Relaxed structures: P42/mnm FeGa3(001) on F-43m InAs(100)

1 cell of FeGa3(001) on 2 of InAs(100), with [010] along [001]; the film is strained by −1.3% and −1.3% in the plane and +1.5% along its normal. The learned potential PET-MAD placed the film on the substrate, for up to three pairs of terminations. DFT then relaxed up to 6 Å on each side of the interface, with the rest of the substrate held and the rest of the film rigid, and the same atoms of each slab alone.

The interface (16 As, 14 Fe, 42 Ga and 16 In atoms), relaxed in r2SCAN+rVV10:
88
Lattice="4.3047 4.3047 0 -4.3047 4.3047 0 0 0 61.44" pbc="T T F"
As 2.148 4.309 6.938
In 2.151 2.656 8.854
In 2.152 5.948 8.868
As 0.004 2.158 10.308
As -0.005 6.462 10.307
In -4.281 4.311 11.855
In -0.024 4.31 11.855
As -2.152 4.305 13.367
As 2.152 4.305 13.367
In -2.152 2.152 14.889
In 2.152 2.152 14.889
As 0 2.152 16.411
As 0 6.457 16.411
In 0 0 17.933
In 0 4.305 17.933
As -2.152 4.305 19.455
As 2.152 4.305 19.455
In -2.152 2.152 20.977
In 2.152 2.152 20.977
As 0 2.152 22.499
As 0 6.457 22.499
In 0 0 24.021
In 0 4.305 24.021
As -2.152 4.305 25.543
As 2.152 4.305 25.543
In -2.151 6.447 27.044
In -2.154 2.163 27.085
As 0.027 2.114 28.595
As -0.028 6.418 28.601
In 0.071 4.25 30.156
In 4.217 4.256 30.155
As -2.161 4.097 31.575
Ga 2.149 5.354 31.688
Ga 2.129 2.909 32.136
Ga 0.036 6.076 33.347
Ga -0.059 1.768 33.355
Fe -2.163 2.659 33.424
Fe -2.163 5.373 33.492
Ga -3.548 3.982 34.947
Ga -0.776 3.986 34.946
Ga 2.143 2.648 35.232
Ga 2.14 5.363 35.187
Ga -0.017 1.861 36.711
Fe 0.791 4.012 36.73
Fe 3.492 4.012 36.73
Ga -0.003 6.166 36.716
Ga 2.142 2.663 38.275
Ga 2.143 5.354 38.284
Ga -3.51 4.02 38.45
Ga -0.823 4.011 38.444
Ga -0.01 1.866 40.003
Fe -2.162 2.671 40.003
Fe -2.165 5.358 40.007
Ga -0.01 6.165 40.001
Ga -3.507 4.018 41.561
Ga -0.817 4.014 41.559
Ga 2.141 2.667 41.733
Ga 2.146 5.356 41.726
Ga -0.012 1.861 43.283
Fe 0.796 4.013 43.284
Fe 3.486 4.016 43.284
Ga -0.003 6.17 43.282
Ga 2.142 2.663 44.834
Ga 2.143 5.354 44.843
Ga -3.51 4.02 45.009
Ga -0.823 4.011 45.003
Ga -0.01 1.866 46.562
Fe -2.162 2.671 46.563
Fe -2.165 5.358 46.567
Ga -0.01 6.165 46.56
Ga -3.507 4.018 48.12
Ga -0.817 4.014 48.118
Ga 2.141 2.667 48.293
Ga 2.146 5.356 48.285
Ga -0.012 1.862 49.849
Fe 0.811 4.016 49.848
Fe 3.474 4.015 49.845
Ga -0.012 6.166 49.842
Ga 2.142 2.645 51.431
Ga 2.135 5.39 51.429
Ga -3.591 4.013 51.588
Ga -0.73 4.015 51.597
Fe -2.163 2.801 53.105
Fe -2.164 5.229 53.104
Ga -0.015 1.851 53.315
Ga -0.016 6.177 53.322
Ga 2.133 2.774 54.517
Ga 2.13 5.244 54.51

The strained slab of P42/mnm FeGa3(001) alone (14 Fe and 42 Ga atoms), relaxed in r2SCAN+rVV10:
56
Lattice="4.3047 4.3047 0 -4.3047 4.3047 0 0 0 35.84" pbc="T T F"
Ga 2.145 2.786 6.733
Ga 2.145 5.229 6.73
Ga -0.008 1.854 7.833
Ga -0.007 6.157 7.832
Fe -2.161 2.808 8.114
Fe -2.161 5.206 8.114
Ga -3.632 4.006 9.581
Ga -0.69 4.007 9.582
Ga 2.145 2.638 9.79
Ga 2.143 5.375 9.79
Ga -0.01 1.854 11.363
Fe 0.805 4.006 11.361
Fe 3.483 4.006 11.361
Ga -0.005 6.16 11.368
Ga 2.144 2.656 12.912
Ga 2.146 5.347 12.921
Ga -3.508 4.013 13.087
Ga -0.821 4.005 13.081
Ga -0.007 1.859 14.639
Fe -2.159 2.664 14.64
Fe -2.162 5.351 14.644
Ga -0.008 6.158 14.638
Ga -3.505 4.011 16.198
Ga -0.815 4.007 16.196
Ga 2.144 2.661 16.37
Ga 2.148 5.349 16.363
Ga -0.009 1.854 17.92
Fe 0.799 4.007 17.921
Fe 3.489 4.009 17.921
Ga 0 6.163 17.919
Ga 2.144 2.656 19.471
Ga 2.146 5.347 19.48
Ga -3.508 4.013 19.646
Ga -0.821 4.005 19.64
Ga -0.007 1.859 21.199
Fe -2.159 2.664 21.2
Fe -2.162 5.351 21.204
Ga -0.008 6.158 21.197
Ga -3.505 4.011 22.757
Ga -0.815 4.007 22.755
Ga 2.144 2.661 22.93
Ga 2.148 5.349 22.922
Ga -0.01 1.856 24.486
Fe 0.813 4.009 24.485
Fe 3.476 4.009 24.482
Ga -0.01 6.159 24.479
Ga 2.144 2.638 26.068
Ga 2.137 5.383 26.065
Ga -3.589 4.006 26.225
Ga -0.728 4.008 26.234
Fe -2.16 2.794 27.742
Fe -2.162 5.222 27.741
Ga -0.013 1.844 27.952
Ga -0.013 6.17 27.959
Ga 2.133 5.237 29.147
Ga 2.135 2.767 29.154

The interface (16 As, 14 Fe, 42 Ga and 16 In atoms), relaxed in r2SCAN+rVV10:
88
Lattice="4.3047 4.3047 0 -4.3047 4.3047 0 0 0 60.48" pbc="T T F"
In -4.298 4.301 7.172
As -1.806 4.308 7.297
As 1.816 4.307 7.297
In -2.152 2.154 8.897
In 2.153 2.156 8.898
As 0 2.145 10.433
As 0 6.464 10.434
In 0 0 11.943
In 0 4.305 11.943
As -2.152 4.305 13.465
As 2.152 4.305 13.465
In -2.152 2.152 14.987
In 2.152 2.152 14.987
As 0 2.152 16.508
As 0 6.457 16.508
In 0 0 18.03
In 0 4.305 18.03
As -2.152 4.305 19.552
As 2.152 4.305 19.552
In -2.152 2.152 21.074
In 2.152 2.152 21.074
As 0 2.152 22.596
As 0 6.457 22.596
In 0 0 24.118
In 0 4.305 24.118
As -2.143 4.298 25.591
As 2.142 4.299 25.676
In -2.135 2.203 27.152
In -2.134 6.392 27.151
As 0.007 1.998 28.697
As 0.007 6.589 28.697
In 0.46 4.292 30.112
Ga 3.753 4.292 30.18
Ga -2.094 4.288 30.896
Ga 1.249 2.205 32.147
Ga 1.25 6.37 32.148
Fe 2.265 4.287 32.184
Fe -3.844 4.287 32.36
Ga -0.834 1.369 33.824
Ga -0.836 7.204 33.823
Ga -2.166 4.287 34.032
Ga 0.575 4.285 33.967
Ga 1.363 2.139 35.547
Fe -0.789 2.943 35.545
Fe -0.789 5.629 35.544
Ga 1.362 6.435 35.542
Ga -2.136 4.286 37.095
Ga 0.555 4.288 37.104
Ga -0.787 1.321 37.264
Ga -0.779 7.244 37.27
Ga 1.366 2.134 38.821
Fe -3.746 4.284 38.828
Fe 2.176 4.287 38.823
Ga 1.372 6.439 38.823
Ga -0.785 1.327 40.379
Ga -0.781 7.246 40.381
Ga 0.557 4.29 40.546
Ga -2.131 4.286 40.553
Ga 1.371 2.142 42.102
Fe -0.786 2.941 42.104
Fe -0.783 5.63 42.104
Ga 1.367 6.438 42.103
Ga -2.136 4.286 43.654
Ga 0.555 4.288 43.663
Ga -0.787 1.321 43.824
Ga -0.779 7.244 43.83
Ga 1.366 2.134 45.38
Fe -3.746 4.284 45.387
Fe 2.176 4.287 45.383
Ga 1.372 6.439 45.382
Ga -0.785 1.327 46.939
Ga -0.781 7.246 46.94
Ga -2.131 4.286 47.113
Ga 0.557 4.29 47.106
Ga 1.375 2.138 48.68
Fe -0.784 2.953 48.667
Fe -0.782 5.617 48.657
Ga 1.372 6.419 48.678
Ga -2.148 4.246 50.251
Ga 0.579 4.273 50.267
Ga -0.775 1.392 50.392
Ga -0.78 7.227 50.368
Fe -3.866 4.295 51.853
Fe 2.199 4.302 51.985
Ga 1.818 1.865 52.154
Ga 1.267 6.472 52.197
Ga 0.322 3.739 53.209
Ga -0.724 1.401 53.355

The strained slab of P42/mnm FeGa3(001) alone (14 Fe and 42 Ga atoms), relaxed in r2SCAN+rVV10:
56
Lattice="4.3047 4.3047 0 -4.3047 4.3047 0 0 0 35.84" pbc="T T F"
Ga -0.861 1.401 6.688
Ga -1.89 3.725 6.79
Ga 1.43 2.172 7.865
Ga 0.991 6.18 7.938
Fe -3.772 4.301 8.026
Fe 2.303 4.295 8.187
Ga -0.789 7.177 9.594
Ga -0.809 1.367 9.669
Ga 0.573 4.239 9.789
Ga -2.137 4.272 9.778
Ga 1.353 6.441 11.345
Ga 1.381 2.133 11.352
Fe -0.782 2.929 11.359
Fe -0.784 5.613 11.358
Ga -2.132 4.279 12.908
Ga 0.559 4.28 12.917
Ga -0.783 1.314 13.077
Ga -0.775 7.236 13.083
Ga 1.37 2.127 14.633
Fe -3.742 4.277 14.64
Fe 2.18 4.28 14.636
Ga 1.376 6.432 14.636
Ga -0.781 1.32 16.192
Ga -0.777 7.239 16.194
Ga -2.127 4.278 16.366
Ga 0.562 4.283 16.359
Ga 1.375 2.135 17.915
Fe -0.781 2.933 17.917
Fe -0.779 5.623 17.916
Ga 1.371 6.43 17.916
Ga -2.132 4.279 19.467
Ga 0.559 4.28 19.476
Ga -0.783 1.314 19.636
Ga -0.775 7.236 19.642
Ga 1.37 2.127 21.193
Fe -3.742 4.277 21.2
Fe 2.18 4.28 21.195
Ga 1.376 6.432 21.195
Ga -0.781 1.32 22.751
Ga -0.777 7.239 22.753
Ga -2.127 4.278 22.925
Ga 0.562 4.283 22.918
Ga 1.38 2.131 24.492
Fe -0.78 2.946 24.48
Fe -0.778 5.609 24.469
Ga 1.376 6.411 24.491
Ga -2.144 4.239 26.064
Ga 0.584 4.265 26.08
Ga -0.771 1.385 26.205
Ga -0.775 7.219 26.18
Fe -3.862 4.288 27.665
Fe 2.203 4.295 27.798
Ga 1.822 1.857 27.967
Ga 1.271 6.465 28.01
Ga 0.326 3.732 29.021
Ga -0.72 1.394 29.168

The interface (16 As, 14 Fe, 42 Ga and 16 In atoms), relaxed in r2SCAN+rVV10:
88
Lattice="4.3047 4.3047 0 -4.3047 4.3047 0 0 0 60.48" pbc="T T F"
In -4.298 4.301 7.178
As -1.806 4.308 7.303
As 1.816 4.307 7.303
In -2.152 2.154 8.902
In 2.153 2.156 8.904
As 0 2.145 10.438
As 0 6.464 10.44
In 0 0 11.948
In 0 4.305 11.948
As -2.152 4.305 13.47
As 2.152 4.305 13.47
In -2.152 2.152 14.992
In 2.152 2.152 14.992
As 0 2.152 16.514
As 0 6.457 16.514
In 0 0 18.036
In 0 4.305 18.036
As -2.152 4.305 19.558
As 2.152 4.305 19.558
In -2.152 2.152 21.08
In 2.152 2.152 21.08
As 0 2.152 22.602
As 0 6.457 22.602
In 0 0 24.124
In 0 4.305 24.124
As -2.14 4.299 25.597
As 2.139 4.3 25.68
In -2.156 2.204 27.156
In -2.158 6.394 27.155
As -0.008 2.046 28.7
As -0.008 6.546 28.699
In 0.656 4.296 30.042
Ga 3.974 4.293 30.243
Ga -2.269 4.291 31.082
Ga -1.089 2.055 32.114
Ga -1.088 6.524 32.115
Fe 2.204 4.289 32.19
Fe -0.374 4.289 32.395
Ga 0.961 2.896 33.819
Ga 0.962 5.68 33.82
Ga 3.851 4.288 33.986
Ga -2.026 4.287 34.061
Ga -1.241 2.135 35.549
Ga -1.242 6.441 35.544
Fe 0.908 1.329 35.564
Fe 0.908 7.245 35.564
Ga -2.058 4.289 37.118
Ga 3.86 4.288 37.108
Ga 0.912 2.941 37.284
Ga 0.904 5.628 37.278
Ga -1.247 2.136 38.834
Fe -0.437 4.289 38.837
Fe 2.25 4.286 38.841
Ga -1.242 6.441 38.836
Ga 0.91 2.943 40.394
Ga 0.906 5.633 40.392
Ga -2.056 4.292 40.56
Ga 3.865 4.287 40.567
Fe 0.908 1.327 42.117
Ga -1.242 2.143 42.115
Ga -1.247 6.439 42.117
Fe 0.906 7.247 42.117
Ga -2.058 4.289 43.677
Ga 3.86 4.288 43.668
Ga 0.912 2.941 43.843
Ga 0.904 5.628 43.837
Ga -1.247 2.136 45.394
Fe -0.437 4.289 45.396
Fe 2.25 4.286 45.4
Ga -1.242 6.441 45.396
Ga 0.91 2.943 46.954
Ga 0.906 5.633 46.952
Ga -2.056 4.292 47.119
Ga 3.865 4.287 47.126
Fe 0.908 1.315 48.679
Ga -1.246 2.134 48.675
Ga -1.245 6.438 48.683
Fe 0.908 7.261 48.682
Ga -2.023 4.281 50.262
Ga 3.842 4.288 50.265
Ga 0.905 2.859 50.422
Ga 0.908 5.72 50.431
Fe -0.307 4.288 51.939
Fe 2.121 4.287 51.938
Ga -1.257 6.435 52.148
Ga -1.235 2.13 52.155
Ga -2.168 4.276 53.343
Ga 3.971 4.279 53.35
